Relaxed crystal structures

CuCrHfSe4 (Imma), relaxed in r2SCAN:
{"group": "Imma", "cell": {"a": 7.539, "b": 7.583, "c": 10.635}, "sites": [["Cu", "4e", 0, 0.25, 0.6201], ["Cr", "4a", 0, 0, 0], ["Hf", "4c", 0.25, 0.25, 0.25], ["Se", "8h", 0, 0.0024, 0.2427], ["Se", "8i", 0.2313, 0.25, 0.0003]]}

Cu2FeCrS4 (I-42m), relaxed in r2SCAN:
{"group": "I-42m", "cell": {"a": 5.295, "c": 10.321}, "sites": [["Fe", "2a", 0, 0, 0], ["Cr", "2b", 0, 0, 0.5], ["Cu", "4d", 0, 0.5, 0.25], ["S", "8i", 0.2524, 0.2524, 0.1239]]}

Cu2FeCrS4 (P1), relaxed in r2SCAN:
{"group": "P1", "cell": {"a": 3.632, "b": 6.266, "c": 12.441, "alpha": 79.75, "beta": 89.64, "gamma": 89.99}, "sites": [["Cu", "1a", 0, 0, 0], ["Cu", "1a", 0.0162, 0.4331, 0.7443], ["Cu", "1a", 0.1495, 0.1087, 0.5622], ["Cu", "1a", 0.6632, 0.4043, 0.5058], ["Fe", "1a", 0.5013, 0.5023, 0.994], ["Fe", "1a", 0.5115, 0.918, 0.7462], ["Cr", "1a", 0.4926, 0.0648, 0.2846], ["Cr", "1a", 0.9875, 0.5753, 0.2836], ["S", "1a", 0.0025, 0.3583, 0.9291], ["S", "1a", 0.0118, 0.7886, 0.6721], ["S", "1a", 0.4807, 0.6963, 0.389], ["S", "1a", 0.4959, 0.4362, 0.1819], ["S", "1a", 0.5017, 0.8571, 0.9299], ["S", "1a", 0.5096, 0.2786, 0.6781], ["S", "1a", 0.98, 0.2002, 0.3898], ["S", "1a", 0.9925, 0.939, 0.1837]]}

Cu5Fe3Cr2S10 (P1), relaxed in r2SCAN:
{"group": "P1", "cell": {"a": 3.652, "b": 6.292, "c": 15.265, "alpha": 89.61, "beta": 89.69, "gamma": 89.87}, "sites": [["Cu", "1a", 0, 0, 0], ["Cu", "1a", 0.0051, 0.3469, 0.7968], ["Cu", "1a", 0.0205, 0.69, 0.5935], ["Cu", "1a", 0.1579, 0.3036, 0.4498], ["Cu", "1a", 0.6685, 0.5777, 0.4045], ["Fe", "1a", 0.4977, 0.5032, 0.9949], ["Fe", "1a", 0.5036, 0.8435, 0.7959], ["Fe", "1a", 0.5179, 0.1752, 0.5968], ["Cr", "1a", 0.4989, 0.164, 0.2277], ["Cr", "1a", 0.9938, 0.674, 0.2269], ["S", "1a", -0.0004, 0.3356, 0.9455], ["S", "1a", 0.5014, 0.8362, 0.9436], ["S", "1a", 0.4932, 0.5011, 0.1456], ["S", "1a", 1.0002, 0.0038, 0.1474], ["S", "1a", 0.486, 0.8305, 0.3111], ["S", "1a", 0.9862, 0.3356, 0.3117], ["S", "1a", 0.0187, 0.022, 0.5377], ["S", "1a", 0.5142, 0.5123, 0.5425], ["S", "1a", 0.0055, 0.6816, 0.742], ["S", "1a", 0.5069, 0.1776, 0.7444]]}

CuFe2CrS5 (Pm), relaxed in r2SCAN:
{"group": "Pm", "cell": {"a": 6.288, "b": 3.619, "c": 14.952, "beta": 97.79}, "sites": [["Cr", "1a", 0, 0, 0], ["Cr", "1b", 0.48, 0.5, -0.0007], ["S", "1a", 0.6856, 0, 0.0848], ["S", "1b", 0.1845, 0.5, 0.0838], ["Fe", "1a", 0.7324, 0, 0.2371], ["Cu", "1b", 0.2377, 0.5, 0.2358], ["S", "1b", 0.9271, 0.5, 0.2953], ["S", "1a", 0.4238, 0, 0.2948], ["Fe", "1a", 0.4771, 0, 0.4467], ["Cu", "1b", 0.9706, 0.5, 0.449], ["S", "1b", 0.6599, 0.5, 0.5045], ["S", "1a", 0.1642, 0, 0.5038], ["Fe", "1a", 0.2191, 0, 0.6546], ["S", "1b", 0.4061, 0.5, 0.7119], ["S", "1a", 0.9055, 0, 0.7058], ["Fe", "1b", 0.7524, 0.5, 0.7617], ["S", "1b", 0.7943, 0.5, 0.9151], ["S", "1a", 0.2953, 0, 0.9171]]}

Cu5Fe3Cr2S10 (P1), relaxed in HSE06:
{"group": "P1", "cell": {"a": 3.675, "b": 6.335, "c": 15.499, "alpha": 89.58, "beta": 89.73, "gamma": 89.88}, "sites": [["Cu", "1a", 0, 0, 0], ["Cu", "1a", 0.0058, 0.3479, 0.7968], ["Cu", "1a", 0.016, 0.6862, 0.5922], ["Cu", "1a", 0.1382, 0.3009, 0.445], ["Cu", "1a", 0.6519, 0.5839, 0.4003], ["Fe", "1a", 0.4991, 0.5074, 0.9935], ["Fe", "1a", 0.5028, 0.8461, 0.7934], ["Fe", "1a", 0.519, 0.1807, 0.5946], ["Cr", "1a", 0.4989, 0.1668, 0.2246], ["Cr", "1a", 0.9961, 0.6767, 0.2226], ["S", "1a", 1.0008, 0.3381, 0.9449], ["S", "1a", 0.5013, 0.8378, 0.9402], ["S", "1a", 0.4963, 0.5037, 0.1431], ["S", "1a", 0.0004, 0.0074, 0.1464], ["S", "1a", 0.4901, 0.8317, 0.3036], ["S", "1a", 0.9882, 0.3393, 0.3059], ["S", "1a", 0.0207, 0.0236, 0.5373], ["S", "1a", 0.5091, 0.5109, 0.5371], ["S", "1a", 0.0043, 0.6829, 0.7401], ["S", "1a", 0.5075, 0.1793, 0.7415]]}

CuFe2CrS5 (Pnma), relaxed in r2SCAN:
{"group": "Pnma", "cell": {"a": 29.7, "b": 3.614, "c": 6.242}, "sites": [["Cr", "4c", 0.0002, 0.25, 0.7538], ["Fe", "4c", 0.12, 0.25, 0.4195], ["Fe", "4c", 0.2227, 0.25, 0.7494], ["Cu", "4c", 0.1182, 0.75, 0.923], ["S", "4c", 0.0425, 0.25, 0.4182], ["S", "4c", 0.0421, 0.75, 0.9166], ["S", "4c", 0.1453, 0.75, 0.2584], ["S", "4c", 0.1479, 0.25, 0.7543], ["S", "4c", 0.2526, 0.75, 0.5971]]}

CuFe2CrS5 (P21/m), relaxed in r2SCAN:
{"group": "P2_1/m", "cell": {"a": 6.259, "b": 3.604, "c": 15.205, "beta": 97.96}, "sites": [["Cr", "2e", 0.7547, 0.25, -0.001], ["Fe", "2e", 0.4945, 0.25, 0.2375], ["Fe", "2e", 0.885, 0.25, 0.4363], ["Cu", "2e", 1.0017, 0.75, 0.2322], ["S", "2e", 0.4457, 0.25, 0.0846], ["S", "2e", 0.9434, 0.75, 0.0828], ["S", "2e", 0.3523, 0.75, 0.2897], ["S", "2e", 0.8496, 0.25, 0.2903], ["S", "2e", 0.7589, 0.75, 0.5015]]}

CuFe2CrS5 (P21/c), relaxed in r2SCAN:
{"group": "P2_1/a", "cell": {"a": 6.248, "b": 7.223, "c": 15.129, "beta": 95.85}, "sites": [["Cr", "4e", 0.7555, 0.6278, 0.0009], ["Fe", "4e", 0.4765, 0.6287, 0.2376], ["Fe", "4e", 0.8757, 0.132, 0.4375], ["Cu", "4e", 0.4709, 0.12, 0.2326], ["S", "4e", 0.4374, 0.6221, 0.0847], ["S", "4e", 0.4368, 0.1248, 0.0828], ["S", "4e", 0.817, 0.6292, 0.2896], ["S", "4e", 0.8222, 0.1249, 0.2907], ["S", "4e", 0.7741, 0.875, 0.5086]]}
